Relaxed structures from a DFT study of the Σ49 (853)[-111] symmetric tilt grain boundary in diamond-cubic Si

They can include metastable forms and reference structures, such as a clean host or a free molecule. Learned potentials proposed many of the starting structures, and made any amorphous part.

One form of the boundary (Si220), relaxed in r2SCAN:
220
Lattice="9.4297 0 0 3.1432 15.5582 0 0 0 30.4408" pbc="T T T"
Si 3.53 3.293 0.417
Si 2.701 9.258 0.386
Si 5.886 3.355 0.454
Si 9.78 9.271 0.565
Si 6.635 15.128 0.834
Si 8.988 15.165 1.008
Si 2.732 5.402 1.126
Si 9.8 5.432 1.202
Si 8.957 11.374 1.225
Si 6.612 11.345 1.253
Si 0.382 1.618 1.733
Si 2.749 1.571 1.851
Si 6.654 7.457 1.891
Si 9.016 7.508 1.947
Si 3.483 13.496 2.055
Si 5.836 13.386 2.171
Si 3.503 9.591 2.531
Si 9.012 3.666 2.577
Si 5.852 9.545 2.575
Si 6.649 3.643 2.73
Si 12.13 15.503 3.098
Si 2.649 11.672 3.202
Si 3.52 5.727 3.314
Si 9.782 15.485 3.281
Si 5.873 5.77 3.405
Si 9.738 11.697 3.371
Si 2.779 7.875 3.957
Si 3.512 1.857 4.145
Si 9.858 7.83 4.11
Si 5.883 1.951 4.325
Si 6.63 13.713 4.387
Si 8.967 13.63 4.508
Si 6.675 9.857 4.729
Si 9.017 9.921 4.688
Si 2.74 4.001 4.758
Si 9.78 3.999 4.777
Si 0.264 0.305 5.316
Si 3.54 12.07 5.253
Si 2.626 0.056 5.501
Si 9.015 6.11 5.488
Si 5.844 11.867 5.525
Si 6.693 6.171 5.622
Si 3.612 8.343 6.085
Si 5.964 8.284 6.332
Si 12.009 13.94 6.326
Si 9.049 2.386 6.385
Si 6.692 2.379 6.736
Si 2.791 10.442 6.669
Si 9.932 10.653 6.667
Si 9.826 13.069 6.672
Si 3.715 4.507 6.839
Si 6.003 4.613 7.266
Si 2.765 6.574 7.302
Si 9.923 5.877 7.61
Si 6.049 11.481 7.826
Si 5.87 15.14 7.908
Si 9.909 3.56 8.338
Si 6.762 9.34 8.346
Si 3.818 11.701 8.343
Si 3.744 14.112 8.297
Si 9.098 9.518 8.535
Si 2.779 3.427 8.673
Si 9.16 13.216 8.939
Si 5.978 1.425 9.042
Si 6.852 13.277 8.999
Si 3.592 1.32 9.284
Si 9.883 7.449 9.325
Si 2.764 7.208 9.528
Si 5.876 5.131 9.737
Si 9.844 11.202 9.967
Si 3.539 5.094 10.166
Si 2.748 11.056 10.222
Si 9.894 15.012 10.18
Si 12.214 14.784 10.311
Si 6.692 3.097 10.6
Si 9.063 3.145 10.56
Si 5.983 9.016 10.563
Si 3.657 8.985 10.727
Si 6.672 6.877 11.243
Si 5.932 12.88 11.177
Si 9.006 6.953 11.408
Si 3.562 12.858 11.418
Si 2.837 1.028 11.543
Si 0.474 1.085 11.464
Si 6.708 10.798 11.985
Si 9.855 4.835 12.061
Si 9.048 10.835 12.107
Si 2.778 4.789 12.318
Si 9.073 14.624 12.423
Si 6.719 14.587 12.567
Si 9.844 8.716 12.766
Si 5.951 2.785 12.875
Si 2.784 8.656 12.863
Si 3.597 2.706 13.003
Si 9.844 12.604 13.429
Si 5.918 6.597 13.491
Si 2.769 12.519 13.543
Si 3.57 6.585 13.621
Si 9.095 0.73 13.698
Si 6.734 0.763 13.813
Si 3.552 10.423 14.243
Si 5.907 10.48 14.198
Si 6.739 4.527 14.269
Si 9.09 4.51 14.266
Si 3.566 14.305 14.775
Si 5.926 14.26 14.801
Si 6.703 8.383 14.894
Si 9.066 8.406 14.941
Si 9.875 2.426 15.091
Si 2.804 2.379 15.196
Si 9.872 6.3 15.606
Si 9.043 12.265 15.638
Si 6.687 12.203 15.675
Si 2.792 6.288 15.786
Si 5.938 0.43 16.055
Si 3.585 0.393 16.228
Si 9.841 10.156 16.346
Si 3.616 4.184 16.445
Si 2.773 10.127 16.423
Si 5.961 4.213 16.474
Si 12.191 13.94 16.953
Si 5.919 8.101 17.111
Si 9.824 13.987 17.072
Si 3.557 8.05 17.168
Si 9.09 2.062 17.275
Si 6.737 2.172 17.391
Si 6.721 6.013 17.795
Si 9.07 5.967 17.751
Si 3.561 11.892 17.797
Si 5.924 11.915 17.95
Si 0.443 0.055 18.318
Si 9.924 3.886 18.422
Si 2.791 0.074 18.501
Si 9.053 9.832 18.534
Si 2.835 3.861 18.592
Si 6.7 9.788 18.625
Si 9.794 7.683 19.178
Si 2.715 7.728 19.33
Si 9.061 13.701 19.365
Si 6.689 13.608 19.546
Si 5.943 1.845 19.608
Si 3.606 1.928 19.728
Si 3.556 5.637 19.909
Si 5.898 5.702 19.95
Si 2.793 11.559 19.998
Si 9.833 11.557 19.978
Si 9.033 3.488 20.474
Si 12.309 15.253 20.536
Si 6.729 3.691 20.745
Si 3.558 9.449 20.708
Si 9.947 15.502 20.721
Si 5.88 9.388 20.842
Si 8.961 7.216 21.305
Si 0.564 1.618 21.546
Si 6.609 7.274 21.553
Si 3.524 13.172 21.605
Si 2.747 2.49 21.892
Si 2.641 4.905 21.888
Si 9.782 5.117 21.89
Si 5.881 13.179 21.957
Si 8.858 11.051 22.06
Si 9.808 8.984 22.523
Si 6.569 10.945 22.486
Si 2.65 9.681 22.83
Si 6.524 4.078 23.046
Si 6.703 0.418 23.129
Si 8.829 1.446 23.518
Si 8.755 3.857 23.563
Si 5.811 6.218 23.567
Si 2.664 11.998 23.559
Si 3.475 6.04 23.755
Si 9.794 12.131 23.894
Si 3.413 2.343 24.16
Si 5.721 2.281 24.219
Si 6.595 14.134 24.263
Si 2.69 8.109 24.545
Si 8.981 14.238 24.505
Si 9.809 8.351 24.748
Si 6.697 10.428 24.957
Si 2.729 4.356 25.187
Si 2.679 0.546 25.4
Si 9.825 4.502 25.442
Si 9.034 10.465 25.386
Si 0.359 0.774 25.531
Si 6.59 6.542 25.784
Si 3.509 12.413 25.78
Si 5.881 12.462 25.82
Si 8.916 6.573 25.947
Si 6.641 2.678 26.398
Si 5.901 8.681 26.463
Si 9.011 2.701 26.638
Si 3.567 8.606 26.628
Si 12.099 14.474 26.684
Si 9.735 14.53 26.764
Si 5.865 4.76 27.205
Si 3.525 4.723 27.328
Si 2.718 10.724 27.282
Si 9.794 10.769 27.539
Si 3.499 0.934 27.643
Si 5.854 0.972 27.788
Si 2.729 6.843 27.986
Si 9.789 6.903 28.084
Si 6.622 12.773 28.095
Si 8.976 12.852 28.224
Si 2.729 2.955 28.649
Si 6.655 8.961 28.711
Si 9.804 3.039 28.764
Si 9.002 8.974 28.841
Si 3.478 14.828 28.918
Si 5.839 14.796 29.033
Si 6.666 5.078 29.418
Si 9.021 5.135 29.463
Si 3.483 11.048 29.486
Si 5.834 11.031 29.49
Si 6.647 1.298 30.021
Si 9.007 1.253 29.995
Si 5.87 7.175 30.114
Si 3.507 7.152 30.162
Si 2.698 13.132 30.312
Si 9.769 13.179 30.417

One form of the boundary (Si216), relaxed in r2SCAN:
216
Lattice="9.4297 0 0 3.1432 15.5582 0 0 0 29.9214" pbc="T T T"
Si 10.641 11.799 0.042
Si 8.285 11.883 0.097
Si 2.021 2.247 0.346
Si 4.379 2.209 0.361
Si 8.298 8.105 0.599
Si 10.645 8.059 0.694
Si 5.147 13.923 0.918
Si 7.492 13.942 0.992
Si 8.309 4.222 1.189
Si 1.236 4.315 1.204
Si 5.154 10.072 1.382
Si 7.515 10.164 1.469
Si 1.25 0.475 1.677
Si 5.156 6.349 1.784
Si 8.32 0.453 1.859
Si 7.533 6.312 1.9
Si 4.352 12.11 2.19
Si 11.41 12.1 2.226
Si 5.175 2.507 2.541
Si 7.519 2.542 2.7
Si 4.31 8.322 2.751
Si 1.994 8.346 2.969
Si 10.584 14.156 3.046
Si 4.409 4.62 3.14
Si 8.258 14.276 3.238
Si 2.068 4.633 3.43
Si 10.669 10.442 3.74
Si 8.31 10.516 3.669
Si 2.009 0.804 3.854
Si 4.4 0.851 4.029
Si 8.471 6.656 4.03
Si 5.286 12.349 4.307
Si 10.758 6.634 4.517
Si 1.191 2.86 4.721
Si 7.468 8.614 4.697
Si 7.566 12.52 4.694
Si 4.337 14.397 4.818
Si 8.308 3.052 4.935
Si 5.198 7.846 4.857
Si 5.256 5.455 5.116
Si 11.493 13.748 5.123
Si 7.538 5.208 5.574
Si 11.457 11.39 5.788
Si 5.245 1.675 6.13
Si 4.342 11.151 6.084
Si 4.309 3.826 6.492
Si 7.525 1.764 6.749
Si 5.108 9.054 6.847
Si 2.061 3.085 6.86
Si 7.438 8.773 6.987
Si 11.414 15.111 6.977
Si 4.299 14.809 7.062
Si 10.57 6.741 7.195
Si 7.421 12.611 7.185
Si 8.198 6.573 7.46
Si 5.093 12.706 7.636
Si 10.632 10.69 7.962
Si 4.383 0.804 8.101
Si 2.11 1.049 8.067
Si 8.289 10.615 8.116
Si 1.884 4.806 8.417
Si 4.218 4.56 8.68
Si 1.872 8.511 8.687
Si 8.236 14.251 8.728
Si 4.209 8.469 8.919
Si 10.545 14.309 8.93
Si 7.38 2.494 9.131
Si 5.059 2.534 9.5
Si 11.405 12.241 9.56
Si 7.472 6.324 9.689
Si 5.12 6.42 9.736
Si 4.312 12.253 9.747
Si 8.185 0.546 10.199
Si 1.128 0.609 10.169
Si 7.443 10.216 10.298
Si 5.074 10.145 10.385
Si 8.18 4.257 10.537
Si 1.082 4.361 10.607
Si 7.402 13.99 10.93
Si 8.23 8.115 11.028
Si 10.574 8.163 10.985
Si 5.058 14.081 11.004
Si 1.909 2.318 11.542
Si 4.262 2.215 11.63
Si 8.191 11.931 11.733
Si 10.556 11.912 11.728
Si 1.921 6.131 11.926
Si 4.289 6.067 11.942
Si 5.054 0.151 12.37
Si 7.411 0.197 12.379
Si 11.358 9.839 12.497
Si 4.286 9.852 12.581
Si 7.416 3.979 12.779
Si 5.067 4.017 12.868
Si 11.343 13.654 13.116
Si 7.424 7.795 13.224
Si 4.269 13.729 13.182
Si 5.065 7.776 13.359
Si 1.123 1.962 13.733
Si 8.2 1.955 13.7
Si 5.05 11.642 13.943
Si 7.407 11.624 13.918
Si 8.213 5.772 14.12
Si 10.575 5.817 14.169
Si 8.211 9.525 14.592
Si 5.049 15.442 14.603
Si 7.411 15.419 14.57
Si 10.572 9.521 14.723
Si 1.932 3.76 15.003
Si 4.288 3.675 15.058
Si 8.194 13.349 15.322
Si 10.552 13.312 15.307
Si 4.275 7.454 15.56
Si 1.928 7.499 15.654
Si 7.426 1.636 15.879
Si 5.081 1.617 15.953
Si 4.264 11.336 16.15
Si 11.337 11.243 16.165
Si 7.419 5.486 16.343
Si 5.058 5.394 16.43
Si 11.323 15.083 16.637
Si 7.417 9.209 16.745
Si 4.253 15.105 16.819
Si 5.04 9.246 16.861
Si 8.22 3.448 17.15
Si 1.163 3.458 17.187
Si 7.398 13.051 17.502
Si 8.263 7.236 17.712
Si 5.054 13.016 17.66
Si 10.579 7.212 17.929
Si 1.989 1.402 18.007
Si 8.164 10.939 18.101
Si 4.315 1.282 18.198
Si 10.505 10.926 18.391
Si 4.263 5.042 18.63
Si 1.904 5.116 18.701
Si 10.564 14.754 18.815
Si 4.102 8.902 18.99
Si 8.173 14.707 18.99
Si 7.287 3.209 19.268
Si 1.815 8.924 19.478
Si 5.007 3.039 19.655
Si 5.105 6.944 19.658
Si 11.382 12.698 19.682
Si 8.236 1.161 19.779
Si 7.374 7.712 19.818
Si 4.265 12.506 19.896
Si 1.08 1.81 20.084
Si 7.316 10.103 20.076
Si 5.035 10.35 20.535
Si 1.116 4.168 20.749
Si 8.231 4.407 21.044
Si 7.328 13.884 21.09
Si 8.264 11.732 21.452
Si 5.048 13.794 21.71
Si 7.464 6.504 21.808
Si 10.512 12.473 21.821
Si 1.158 0.447 21.938
Si 5.135 6.785 21.948
Si 8.274 0.749 22.023
Si 5.151 2.947 22.146
Si 2.003 8.818 22.156
Si 4.374 8.985 22.421
Si 7.48 2.852 22.597
Si 1.941 4.868 22.923
Si 10.463 14.509 23.027
Si 4.284 4.943 23.076
Si 8.19 14.754 23.062
Si 10.689 10.752 23.377
Si 10.7 7.047 23.647
Si 8.355 10.998 23.64
Si 4.337 1.307 23.689
Si 2.028 1.249 23.891
Si 8.364 7.09 23.88
Si 5.193 13.064 24.092
Si 1.168 3.317 24.521
Si 7.514 13.024 24.461
Si 5.101 9.235 24.649
Si 8.261 3.305 24.708
Si 7.453 9.138 24.697
Si 11.445 14.949 25.13
Si 4.388 15.012 25.16
Si 5.13 5.342 25.259
Si 7.499 5.414 25.345
Si 4.393 11.301 25.498
Si 11.491 11.198 25.568
Si 5.171 1.568 25.891
Si 1.999 7.395 25.946
Si 7.515 1.477 25.965
Si 4.343 7.443 25.989
Si 10.664 13.24 26.502
Si 8.311 13.343 26.59
Si 2.017 3.646 26.689
Si 4.382 3.627 26.694
Si 10.652 9.427 26.886
Si 8.284 9.491 26.903
Si 5.162 15.361 27.339
Si 7.518 15.407 27.331
Si 1.215 5.719 27.458
Si 8.287 5.706 27.542
Si 5.157 11.579 27.739
Si 7.506 11.541 27.828
Si 8.304 1.829 28.143
Si 1.23 1.904 28.077
Si 5.149 7.763 28.184
Si 7.508 7.782 28.32
Si 4.373 13.603 28.661
Si 11.45 13.597 28.694
Si 5.166 3.934 28.878
Si 7.522 3.916 28.903
Si 1.998 9.741 29.129
Si 4.36 9.786 29.081
Si 5.162 0.139 29.53
Si 7.523 0.116 29.563
Si 4.362 6.033 29.553
Si 2.001 6.037 29.684

One form of the boundary (Si218), relaxed in r2SCAN:
218
Lattice="9.4297 0 0 3.1432 15.5582 0 0 0 30.1846" pbc="T T T"
Si 10.668 11.821 0.032
Si 2.007 2.181 0.245
Si 8.304 11.868 0.154
Si 4.366 2.206 0.359
Si 10.617 8.093 0.442
Si 8.273 8.118 0.547
Si 5.204 13.943 0.905
Si 7.539 13.957 1.003
Si 1.201 4.214 1.079
Si 8.268 4.245 1.183
Si 5.171 10.044 1.473
Si 7.545 10.13 1.558
Si 1.261 0.476 1.678
Si 5.085 6.347 1.776
Si 7.425 6.355 1.836
Si 8.331 0.48 1.861
Si 4.448 12.144 2.195
Si 11.527 12.183 2.178
Si 5.171 2.495 2.556
Si 1.954 8.385 2.611
Si 7.508 2.561 2.704
Si 4.276 8.274 2.847
Si 10.616 14.182 3.06
Si 2.077 4.449 3.235
Si 4.411 4.605 3.156
Si 8.279 14.285 3.27
Si 10.831 10.495 3.626
Si 8.506 10.558 3.725
Si 10.576 6.482 3.753
Si 1.981 0.828 3.879
Si 8.29 6.692 3.958
Si 4.386 0.857 4.069
Si 5.345 12.356 4.34
Si 1.121 2.894 4.754
Si 7.632 12.517 4.756
Si 4.371 14.399 4.853
Si 8.214 3.136 4.965
Si 8.77 8.69 5.069
Si 11.527 13.741 5.141
Si 5.019 5.459 5.228
Si 4.086 7.692 5.211
Si 7.401 5.327 5.628
Si 1.657 7.615 5.652
Si 11.495 11.361 5.781
Si 4.379 11.149 6.11
Si 5.224 1.638 6.2
Si 4.247 3.751 6.575
Si 7.508 1.792 6.792
Si 5.143 9.017 6.799
Si 1.996 3.085 6.915
Si 7.475 8.747 6.979
Si 11.413 15.124 6.998
Si 4.299 14.804 7.102
Si 7.437 12.608 7.261
Si 8.135 6.571 7.617
Si 10.507 6.764 7.737
Si 5.102 12.699 7.686
Si 10.619 10.665 8.004
Si 2.089 1.044 8.133
Si 4.366 0.793 8.19
Si 8.26 10.587 8.198
Si 1.886 4.724 8.581
Si 4.227 4.527 8.766
Si 8.238 14.246 8.817
Si 4.29 8.494 8.978
Si 1.915 8.581 8.972
Si 10.553 14.331 8.971
Si 7.373 2.503 9.21
Si 5.057 2.513 9.609
Si 11.398 12.25 9.589
Si 7.425 6.318 9.833
Si 5.089 6.409 9.847
Si 4.313 12.246 9.803
Si 1.128 0.599 10.25
Si 8.186 0.559 10.262
Si 7.465 10.225 10.408
Si 5.103 10.154 10.479
Si 1.062 4.301 10.73
Si 8.156 4.251 10.666
Si 7.407 13.987 11.026
Si 8.248 8.12 11.142
Si 5.06 14.067 11.084
Si 10.601 8.205 11.193
Si 1.897 2.28 11.667
Si 4.253 2.214 11.754
Si 8.214 11.939 11.841
Si 10.575 11.939 11.782
Si 1.906 6.096 11.995
Si 4.27 6.052 12.055
Si 7.405 0.23 12.443
Si 5.046 0.147 12.483
Si 11.388 9.898 12.624
Si 4.313 9.856 12.681
Si 7.392 3.986 12.929
Si 5.043 4.014 13.025
Si 11.352 13.7 13.155
Si 7.446 7.8 13.342
Si 4.276 13.718 13.273
Si 5.089 7.768 13.446
Si 8.183 1.953 13.824
Si 1.112 1.93 13.857
Si 7.433 11.629 14.035
Si 5.078 11.637 14.055
Si 10.549 5.756 14.191
Si 8.187 5.779 14.289
Si 8.255 9.533 14.707
Si 5.034 15.414 14.726
Si 7.392 15.41 14.69
Si 10.604 9.568 14.807
Si 1.905 3.737 15.125
Si 4.269 3.69 15.246
Si 10.566 13.378 15.338
Si 1.956 7.465 15.534
Si 8.207 13.352 15.451
Si 4.299 7.44 15.639
Si 7.369 1.615 15.997
Si 5.034 1.601 16.095
Si 11.372 11.345 16.171
Si 4.305 11.313 16.275
Si 7.402 5.514 16.565
Si 5.028 5.429 16.651
Si 11.312 15.082 16.77
Si 5.148 9.204 16.928
Si 7.488 9.211 16.869
Si 4.242 15.079 16.954
Si 1.046 3.376 17.27
Si 8.125 3.414 17.287
Si 7.402 13.063 17.649
Si 10.619 7.173 17.703
Si 5.065 12.998 17.797
Si 8.297 7.284 17.939
Si 1.957 1.376 18.153
Si 8.162 10.953 18.248
Si 10.496 11.109 18.328
Si 4.294 1.274 18.362
Si 1.742 5.064 18.719
Si 4.067 5 18.818
Si 1.997 9.076 18.845
Si 10.592 14.731 18.971
Si 4.283 8.866 19.051
Si 8.187 14.701 19.161
Si 7.228 3.202 19.433
Si 4.941 3.041 19.849
Si 11.452 12.664 19.846
Si 8.202 1.159 19.945
Si 4.359 12.422 20.057
Si 1.046 1.817 20.234
Si 3.803 6.869 20.161
Si 8.487 7.866 20.303
Si 7.554 10.099 20.32
Si 10.916 7.943 20.745
Si 5.172 10.231 20.72
Si 1.078 4.197 20.873
Si 8.194 4.409 21.202
Si 7.349 13.92 21.293
Si 8.326 11.807 21.667
Si 7.43 6.542 21.891
Si 5.065 13.766 21.884
Si 10.576 12.473 22.007
Si 1.16 0.434 22.091
Si 5.098 6.811 22.071
Si 8.274 0.754 22.195
Si 5.136 2.95 22.354
Si 4.438 8.988 22.71
Si 7.471 2.86 22.778
Si 2.066 8.795 22.829
Si 1.954 4.893 23.097
Si 10.484 14.514 23.225
Si 4.313 4.971 23.29
Si 8.207 14.765 23.282
Si 10.686 10.834 23.674
Si 4.335 1.313 23.909
Si 8.346 11.031 23.858
Si 2.02 1.227 24.063
Si 10.658 6.977 24.065
Si 8.283 7.064 24.07
Si 5.2 13.056 24.302
Si 1.175 3.308 24.681
Si 7.516 13.046 24.702
Si 8.26 3.312 24.896
Si 7.484 9.15 24.939
Si 5.148 9.24 24.925
Si 11.445 14.959 25.342
Si 4.387 15 25.354
Si 5.108 5.334 25.5
Si 7.47 5.404 25.571
Si 4.417 11.307 25.758
Si 11.511 11.257 25.822
Si 5.166 1.571 26.119
Si 7.513 1.491 26.176
Si 4.325 7.438 26.235
Si 1.972 7.353 26.286
Si 8.32 13.344 26.847
Si 10.676 13.278 26.76
Si 1.998 3.619 26.875
Si 4.359 3.619 26.933
Si 8.303 9.506 27.147
Si 10.667 9.462 27.087
Si 5.168 15.328 27.535
Si 7.527 15.411 27.576
Si 1.185 5.66 27.717
Si 8.26 5.703 27.774
Si 5.181 11.572 28.021
Si 7.53 11.544 28.118
Si 1.221 1.858 28.248
Si 8.297 1.84 28.366
Si 5.127 7.758 28.435
Si 7.484 7.79 28.538
Si 4.39 13.606 28.916
Si 11.461 13.628 28.949
Si 5.14 3.929 29.127
Si 7.495 3.921 29.148
Si 2.024 9.802 29.283
Si 4.386 9.779 29.381
Si 5.181 0.148 29.782
Si 7.539 0.144 29.818
Si 4.318 6.025 29.799
Si 1.969 5.99 29.899

One form of the boundary (Si218), relaxed in r2SCAN:
218
Lattice="9.4297 0 0 3.1432 15.5582 0 0 0 30.1139" pbc="T T T"
Si 3.488 3.326 0.39
Si 5.847 3.375 0.447
Si 2.687 9.277 0.401
Si 9.768 9.261 0.544
Si 6.614 15.149 0.815
Si 8.972 15.178 1.003
Si 2.711 5.437 1.124
Si 9.78 5.437 1.168
Si 8.944 11.366 1.207
Si 6.601 11.358 1.263
Si 0.348 1.638 1.652
Si 2.717 1.597 1.798
Si 6.634 7.495 1.9
Si 8.992 7.51 1.919
Si 3.463 13.456 2.148
Si 5.822 13.405 2.154
Si 8.985 3.673 2.527
Si 3.484 9.61 2.544
Si 5.834 9.585 2.607
Si 6.625 3.68 2.711
Si 12.122 15.513 3.077
Si 3.498 5.779 3.313
Si 2.613 11.626 3.342
Si 9.772 15.501 3.26
Si 5.85 5.812 3.403
Si 9.704 11.69 3.354
Si 2.742 7.926 3.976
Si 3.507 1.902 4.06
Si 9.829 7.833 4.072
Si 5.873 1.976 4.279
Si 6.621 13.752 4.346
Si 8.96 13.641 4.474
Si 2.714 4.021 4.695
Si 9.755 3.997 4.718
Si 8.99 9.915 4.662
Si 6.647 9.905 4.773
Si 0.3 0.276 5.309
Si 2.669 0.121 5.421
Si 8.983 6.108 5.43
Si 3.516 11.94 5.44
Si 5.819 11.941 5.519
Si 6.665 6.246 5.614
Si 3.517 8.39 6.132
Si 9.049 2.373 6.319
Si 5.864 8.353 6.345
Si 12.092 13.88 6.365
Si 9.92 10.665 6.621
Si 9.871 13.073 6.602
Si 6.696 2.402 6.658
Si 3.719 4.492 6.755
Si 2.763 10.425 7.063
Si 6 4.631 7.195
Si 2.737 6.527 7.218
Si 9.898 5.868 7.536
Si 5.693 11.874 7.826
Si 6.029 15.257 7.794
Si 4.088 13.978 8.181
Si 9.909 3.551 8.254
Si 6.492 9.614 8.285
Si 8.871 9.62 8.42
Si 2.781 3.44 8.586
Si 9.252 13.206 8.847
Si 6.037 1.444 8.934
Si 6.982 13.386 8.907
Si 3.666 1.385 9.204
Si 9.769 7.523 9.167
Si 2.68 7.211 9.413
Si 2.76 10.929 9.491
Si 5.853 5.14 9.631
Si 9.867 11.167 9.824
Si 10.025 15.02 10.008
Si 3.505 5.113 10.055
Si 12.365 14.756 10.098
Si 6.712 3.112 10.491
Si 9.082 3.123 10.456
Si 3.612 9.01 10.516
Si 5.933 9.027 10.472
Si 3.609 12.687 10.943
Si 5.985 12.881 11.013
Si 6.666 6.885 11.102
Si 0.529 1.06 11.338
Si 8.995 6.94 11.263
Si 2.884 1.031 11.427
Si 6.736 10.799 11.841
Si 9.865 4.825 11.93
Si 9.078 10.806 11.959
Si 2.781 4.782 12.2
Si 9.139 14.606 12.237
Si 6.768 14.577 12.413
Si 9.84 8.691 12.624
Si 5.971 2.777 12.747
Si 2.77 8.68 12.666
Si 3.621 2.708 12.879
Si 2.814 12.437 13.165
Si 9.891 12.576 13.239
Si 5.921 6.592 13.34
Si 3.575 6.609 13.436
Si 6.762 0.744 13.648
Si 9.126 0.723 13.566
Si 3.574 10.412 14.046
Si 5.932 10.467 14.044
Si 6.751 4.525 14.126
Si 9.099 4.498 14.127
Si 3.603 14.234 14.487
Si 5.964 14.241 14.629
Si 6.717 8.363 14.744
Si 9.073 8.378 14.792
Si 9.89 2.43 14.99
Si 2.817 2.372 15.053
Si 9.085 12.232 15.447
Si 9.886 6.281 15.458
Si 6.726 12.183 15.504
Si 2.805 6.297 15.601
Si 5.958 0.409 15.872
Si 3.601 0.38 16.06
Si 2.793 10.121 16.225
Si 9.862 10.121 16.181
Si 3.629 4.192 16.264
Si 5.971 4.2 16.319
Si 12.225 13.921 16.709
Si 9.856 13.961 16.855
Si 3.581 8.048 16.976
Si 5.939 8.063 16.957
Si 9.11 2.102 17.205
Si 6.751 2.153 17.211
Si 9.089 5.948 17.601
Si 3.588 11.885 17.584
Si 6.739 5.973 17.664
Si 5.948 11.879 17.768
Si 0.451 0.045 18.134
Si 2.801 0.058 18.316
Si 2.869 3.869 18.411
Si 9.96 3.933 18.399
Si 9.075 9.779 18.37
Si 6.723 9.746 18.46
Si 9.831 7.632 19.033
Si 2.744 7.725 19.129
Si 9.066 13.656 19.117
Si 6.7 13.582 19.336
Si 5.952 1.807 19.403
Si 3.613 1.917 19.531
Si 3.582 5.643 19.719
Si 5.926 5.654 19.83
Si 9.859 11.537 19.752
Si 2.818 11.561 19.774
Si 12.273 15.282 20.366
Si 9.057 3.618 20.497
Si 3.59 9.45 20.487
Si 9.904 15.437 20.478
Si 6.754 3.617 20.576
Si 5.908 9.312 20.671
Si 9.056 7.168 21.189
Si 0.481 1.678 21.422
Si 6.709 7.205 21.402
Si 3.524 13.185 21.376
Si 2.702 2.485 21.658
Si 2.653 4.894 21.678
Si 5.876 13.156 21.715
Si 8.854 11.066 21.812
Si 9.81 5.133 22.12
Si 9.836 9.031 22.275
Si 6.573 10.927 22.252
Si 2.675 9.69 22.593
Si 6.544 0.302 22.851
Si 6.88 3.684 22.883
Si 8.485 1.58 23.237
Si 6.081 5.944 23.342
Si 2.664 12.007 23.31
Si 3.702 5.938 23.477
Si 9.792 12.118 23.643
Si 3.321 2.352 23.904
Si 5.59 2.172 23.964
Si 6.536 14.114 23.991
Si 2.804 8.035 24.224
Si 8.907 14.173 24.261
Si 9.812 4.629 24.548
Si 9.893 8.347 24.47
Si 6.72 10.418 24.688
Si 2.705 4.392 24.881
Si 2.548 0.538 25.065
Si 9.068 10.445 25.112
Si 0.208 0.802 25.155
Si 6.64 6.531 25.529
Si 3.491 12.435 25.513
Si 5.861 12.446 25.548
Si 8.961 6.548 25.573
Si 8.964 2.871 26
Si 6.588 2.677 26.07
Si 5.907 8.673 26.159
Si 3.578 8.618 26.32
Si 12.044 14.498 26.395
Si 9.689 14.527 26.484
Si 5.837 4.759 26.898
Si 3.495 4.752 27.016
Si 2.708 10.733 26.987
Si 3.434 0.952 27.294
Si 9.792 10.777 27.257
Si 5.805 0.981 27.47
Si 2.733 6.868 27.681
Si 9.803 6.878 27.723
Si 6.602 12.781 27.804
Si 8.952 12.85 27.936
Si 9.759 3.121 28.222
Si 2.682 2.982 28.296
Si 6.652 8.966 28.397
Si 8.998 8.949 28.493
Si 3.447 14.836 28.623
Si 5.811 14.815 28.705
Si 6.641 5.092 29.101
Si 8.999 5.146 29.103
Si 5.822 11.033 29.183
Si 3.474 11.06 29.184
Si 8.97 1.324 29.544
Si 6.609 1.317 29.686
Si 3.5 7.18 29.849
Si 5.856 7.195 29.801
Si 2.683 13.128 30.047
Si 9.756 13.186 30.11
